Relaxed point defects in Y2Ti2O7 (Fd-3m)

Each is one defect in a periodic cell, named by the atoms that it adds and removes. Nearby atoms may have rearranged, and its site needn't be the most stable one. Unless it was free, the lattice is the bulk crystal's, which may come from another functional.

O in place of one Ti atom (O57Ti15Y16, charge -3, atomic moments summing to 0.9 μB), loosely relaxed in r2SCAN:
88
Lattice="0 10.0946 0 -10.0946 0 0 0 0 10.0946" pbc="T T T"
Ti -2.471 2.526 0.027
Y -7.528 2.564 0.046
Ti -10.083 5.075 0.009
Y -5.044 5.098 0.008
Y -2.5 7.589 0.027
Ti -5.026 10.089 0.04
O -1.235 3.794 0.82
O -6.305 8.835 0.813
O -8.833 1.272 1.237
O -5.865 1.268 1.232
O -3.78 3.327 1.246
O -8.804 4.249 1.201
O -6.799 6.277 1.172
O -3.77 6.326 1.247
O -0.785 6.329 1.249
O -1.691 1.267 1.279
O -8.823 8.4 1.263
O -3.768 9.285 1.262
O -1.274 8.82 1.715
O -6.274 3.818 1.78
Y -10.088 2.591 2.455
Ti 0 7.57 2.55
Y -7.559 10.078 2.462
Ti -4.961 2.632 2.623
Y -2.603 5.018 2.599
Ti -7.469 5.141 2.585
Y -5.034 7.561 2.585
Ti -2.509 10.088 2.563
O -3.809 1.203 3.33
O -8.895 6.277 3.324
O -8.471 3.76 3.698
O -6.401 6.145 3.651
O -1.276 0.774 3.81
O -6.312 1.712 3.768
O -4.035 3.689 3.755
O -1.24 3.776 3.791
O -1.238 6.762 3.798
O -9.301 8.832 3.787
O -6.315 8.898 3.782
O -3.329 8.852 3.799
O -8.866 1.238 4.125
O -3.745 6.349 4.051
Ti -7.702 2.411 4.905
Y -5.094 0.083 5.025
Y -10.036 5.019 5.017
Ti -2.649 7.431 4.962
Y -2.53 2.534 5.074
Y -7.539 7.571 5.054
Ti -0.074 10.012 5.119
O -6.605 4.166 5.226
O -1.264 8.81 5.9
O -3.776 1.204 6.339
O -6.792 1.346 6.265
O -0.757 1.267 6.313
O -8.749 3.313 6.286
O -8.878 6.322 6.309
O -1.761 6.287 6.293
O -3.792 8.338 6.293
O -8.81 9.337 6.302
O -6.015 3.91 6.385
O -3.62 3.966 6.425
O -6.1 6.481 6.388
O -6.258 8.97 6.747
O -1.131 3.83 6.754
Ti -7.522 0.07 7.547
Ti -2.59 5.004 7.495
Ti -5.094 7.516 7.476
Y -2.597 9.949 7.537
Ti -10.047 2.577 7.564
Y -7.533 5.173 7.626
Y -0.08 7.487 7.569
Y -4.854 2.499 7.76
O -3.826 6.269 8.314
O -8.783 1.303 8.414
O -6.243 0.82 8.804
O -1.208 1.761 8.845
O -9.267 3.834 8.801
O -1.267 5.877 8.835
O -4.212 8.826 8.836
O -1.246 8.835 8.838
O -8.354 8.875 8.822
O -6.283 3.805 8.891
O -3.3 3.804 8.923
O -6.289 6.787 8.878
O -3.711 1.234 9.316
O -8.847 6.36 9.259
Y -10.064 0.049 10.02
Ti -7.575 7.608 10.072
